Relaxed point defects in Sr2In2S3 (I213)

Each is one defect in a periodic cell, named by the atoms that it adds and removes. Nearby atoms may have rearranged, and its site needn't be the most stable one. Unless it was free, the lattice is the bulk crystal's, which may come from another functional.

One S vacancy (In20S29Sr20), relaxed in r2SCAN+rVV10:
69
Lattice="-9.079 0 9.079 18.1579 9.079 -9.079 -13.6184 4.5395 -4.5395" pbc="T T T"
In 1.849 11.833 -11.763
In 7.264 11.754 -11.743
Sr 4.304 9.46 -9.416
S 6.88 11.054 -9.18
S -2.239 10.767 -9.14
S 2.263 11.833 -9.071
Sr 0.363 9.358 -8.782
Sr 9.357 9.439 -8.783
Sr -0.335 13.258 -8.813
In -2.665 7.272 -7.213
S -6.287 9.052 -6.826
S 2.843 9.069 -6.82
S 11.817 9.066 -6.846
In -2.682 10.881 -6.42
In 6.417 10.975 -6.426
S 0 11.296 -6.379
In 2.686 11.754 -6.385
Sr 9.406 8.703 -4.925
Sr -0.332 4.907 -4.793
Sr -8.784 8.718 -4.836
Sr 0.336 8.789 -4.846
S 6.816 7.303 -4.554
S -6.84 6.301 -4.533
S 2.302 6.282 -4.515
S -2.267 7.397 -4.485
Sr -13.42 4.812 -4.352
Sr 4.895 4.846 -4.225
Sr -4.233 4.935 -4.157
Sr 4.221 8.737 -4.203
Sr -4.849 8.845 -4.205
In -7.325 2.707 -2.662
S -4.515 11.461 -2.744
In 1.849 2.647 -2.614
S 10.836 9.042 -2.352
S -7.279 9.134 -2.306
S -1.777 4.588 -2.212
S 1.749 9.051 -2.249
In -7.314 6.417 -1.868
In 7.23 7.195 -1.879
In -10.914 6.409 -1.848
In 1.886 6.355 -1.827
S -13.63 6.685 -1.813
In -1.898 7.278 -1.802
S -4.603 6.829 -1.727
S 4.565 6.798 -1.743
Sr -4.224 4.231 -0.302
Sr 4.176 9.41 -0.34
Sr -13.399 4.266 -0.189
S -2.32 1.765 -0.042
S -6.833 2.8 -0.004
S 2.34 2.573 0.132
Sr -0.253 4.157 0.323
Sr -9.37 4.303 0.422
S 0.005 6.786 1.712
In 2.701 6.366 1.801
In -2.664 7.21 1.829
In -15.498 6.381 1.87
In -6.363 6.392 1.877
S -9.062 6.856 1.866
S -2.725 4.508 2.267
S -11.855 4.576 2.365
In -2.713 1.793 2.652
In -6.373 2.678 2.687
S -9.068 2.304 2.837
Sr -18.463 4.782 4.137
Sr -0.273 4.773 4.185
S -4.563 2.244 6.275
S -13.676 2.298 6.257
In -10.986 1.9 6.355
